Relaxed structures from a DFT study of one K atom on free-standing graphene with a divacancy rebuilt as three pentagons and three heptagons

They can include metastable forms and reference structures, such as a clean host or a free molecule. Learned potentials proposed many of the starting structures, and made any amorphous part.

A slab (C70K), relaxed in r2SCAN+rVV10:
71
Lattice="14.7285 0 0 -7.3642 12.7552 0 0 0 14" pbc="T T F"
C 3.737 0.671 5.78
C 6.196 0.684 5.785
C 8.689 0.688 5.786
C 11.234 0.698 5.785
C 2.408 1.175 5.764
C 13.967 1.269 5.771
C 4.95 1.383 5.782
C 7.43 1.391 5.786
C 9.935 1.397 5.786
C 12.454 1.479 5.784
C 2.351 2.639 5.768
C -0.189 2.674 5.764
C 4.893 2.784 5.781
C 7.375 2.81 5.785
C 9.83 2.825 5.787
C 12.233 2.878 5.785
C 1.107 3.357 5.769
C 3.602 3.409 5.779
C 6.122 3.506 5.784
C 8.591 3.532 5.787
C -1.29 3.573 5.781
C 11.013 3.576 5.788
C 1.149 4.825 5.779
C 3.614 4.845 5.781
C 6.109 4.922 5.785
C -1.28 4.98 5.783
C 8.567 4.961 5.787
C 10.997 5.003 5.787
C -0.038 5.631 5.781
C 2.386 5.554 5.781
C 4.852 5.583 5.784
C -2.508 5.71 5.786
C 7.334 5.656 5.786
C 9.767 5.721 5.787
C 2.407 6.995 5.784
C 4.857 7.004 5.785
C -2.513 7.132 5.786
C -0.027 7.056 5.784
C 7.328 7.084 5.786
C 9.748 7.162 5.787
C 3.634 7.71 5.785
C 6.086 7.736 5.786
C -1.257 7.793 5.786
C 1.205 7.753 5.785
C -3.752 7.87 5.787
C 8.512 7.89 5.786
C 3.654 9.14 5.786
C 6.08 9.14 5.786
C -1.239 9.207 5.787
C 1.229 9.181 5.786
C -3.761 9.304 5.787
C 8.467 9.361 5.784
C 4.873 9.837 5.786
C -2.472 9.927 5.787
C 0.01 9.902 5.786
C 2.468 9.89 5.785
C 7.181 10.032 5.784
C -5.015 10.08 5.785
C 5.095 11.237 5.784
C -2.412 11.327 5.787
C 0.068 11.32 5.787
C 2.574 11.318 5.785
C 6.606 11.445 5.781
C -4.949 11.526 5.784
C -3.627 12.035 5.785
C -1.168 12.027 5.787
C 1.325 12.024 5.786
C 3.87 12.015 5.784
C -5.888 12.732 5.771
C 7.345 12.726 5.762
K 0.869 1.509 8.238

A slab (C70K), relaxed in r2SCAN+rVV10:
71
Lattice="14.7285 0 0 -7.3642 12.7552 0 0 0 14" pbc="T T F"
C -0.008 0.017 5.766
C 1.486 0.021 5.782
C 3.747 0.7 5.81
C 6.207 0.71 5.814
C 8.699 0.713 5.806
C 11.247 0.724 5.795
C 2.417 1.207 5.799
C -0.742 1.302 5.788
C 4.959 1.409 5.812
C 7.441 1.417 5.809
C 9.946 1.422 5.801
C 12.464 1.506 5.793
C -0.174 2.7 5.79
C 2.358 2.664 5.794
C 4.902 2.811 5.801
C 7.385 2.834 5.801
C 9.842 2.849 5.798
C 12.245 2.903 5.796
C 1.117 3.378 5.788
C 3.61 3.434 5.793
C 6.131 3.53 5.796
C -1.277 3.598 5.793
C 8.6 3.557 5.797
C 11.025 3.6 5.796
C 1.16 4.848 5.786
C 3.624 4.867 5.784
C 6.119 4.946 5.785
C -1.268 5.001 5.792
C 8.577 4.985 5.789
C 11.008 5.027 5.793
C 2.394 5.577 5.782
C 4.861 5.608 5.779
C -2.497 5.734 5.793
C -0.026 5.654 5.789
C 7.344 5.68 5.782
C 9.777 5.744 5.789
C 2.417 7.019 5.781
C 4.867 7.028 5.774
C -0.017 7.078 5.79
C 7.337 7.106 5.774
C -2.501 7.155 5.792
C 9.76 7.184 5.785
C 3.643 7.735 5.776
C -1.246 7.817 5.794
C 1.215 7.778 5.787
C 6.095 7.759 5.77
C -3.74 7.893 5.789
C 8.522 7.913 5.778
C -1.227 9.231 5.799
C 1.239 9.205 5.793
C 3.662 9.164 5.78
C 6.087 9.165 5.769
C -3.748 9.327 5.791
C 8.478 9.382 5.769
C 0.021 9.927 5.801
C 2.478 9.914 5.79
C 4.881 9.863 5.777
C -2.46 9.954 5.8
C -5.003 10.104 5.777
C 7.188 10.06 5.759
C 0.079 11.345 5.808
C 2.586 11.344 5.796
C 5.103 11.262 5.783
C -2.401 11.353 5.809
C 6.611 11.476 5.772
C -4.937 11.556 5.782
C 3.878 12.041 5.792
C -3.615 12.064 5.807
C -1.157 12.053 5.813
C 1.335 12.05 5.805
K 8.201 11.232 8.241

A slab (C70K), relaxed in r2SCAN+rVV10:
71
Lattice="14.7285 0 0 -7.3642 12.7552 0 0 0 14" pbc="T T F"
C 0.013 0.003 5.766
C 1.493 0.01 5.789
C 3.748 0.694 5.799
C 6.208 0.706 5.799
C 8.699 0.709 5.792
C 11.245 0.721 5.775
C 2.42 1.201 5.796
C -0.731 1.3 5.779
C 4.959 1.404 5.803
C 7.441 1.412 5.801
C 9.945 1.419 5.792
C 12.47 1.504 5.776
C -0.17 2.698 5.789
C 2.361 2.658 5.795
C 4.904 2.806 5.806
C 7.386 2.831 5.809
C 9.844 2.848 5.801
C 12.249 2.903 5.792
C 1.122 3.376 5.789
C 3.613 3.43 5.8
C 6.132 3.526 5.811
C -1.274 3.596 5.79
C 8.601 3.554 5.809
C 11.027 3.598 5.797
C 1.163 4.845 5.783
C 3.626 4.863 5.794
C 6.122 4.942 5.809
C -1.265 5.001 5.785
C 8.58 4.983 5.809
C 11.01 5.026 5.796
C 2.397 5.573 5.783
C 4.864 5.604 5.799
C -2.495 5.732 5.787
C -0.023 5.652 5.778
C 7.346 5.677 5.81
C 9.779 5.742 5.801
C 2.42 7.015 5.774
C 4.871 7.024 5.791
C -0.015 7.075 5.771
C 7.341 7.104 5.803
C -2.5 7.153 5.781
C 9.762 7.183 5.796
C 3.647 7.73 5.777
C -1.244 7.814 5.772
C 1.217 7.773 5.767
C 6.099 7.754 5.795
C -3.738 7.892 5.786
C 8.525 7.912 5.798
C -1.226 9.228 5.772
C 1.241 9.201 5.765
C 3.666 9.159 5.77
C 6.095 9.16 5.787
C -3.748 9.326 5.783
C 8.482 9.38 5.792
C -2.46 9.95 5.779
C 0.022 9.922 5.769
C 2.48 9.908 5.765
C 4.888 9.856 5.775
C -5.003 10.103 5.787
C 7.195 10.052 5.789
C -2.401 11.35 5.786
C 0.079 11.341 5.778
C 2.585 11.338 5.772
C 5.112 11.256 5.761
C -4.934 11.549 5.789
C 6.628 11.464 5.774
C -1.157 12.048 5.787
C 1.336 12.046 5.779
C 3.879 12.035 5.767
C -3.615 12.057 5.792
K 5.628 12.739 8.239
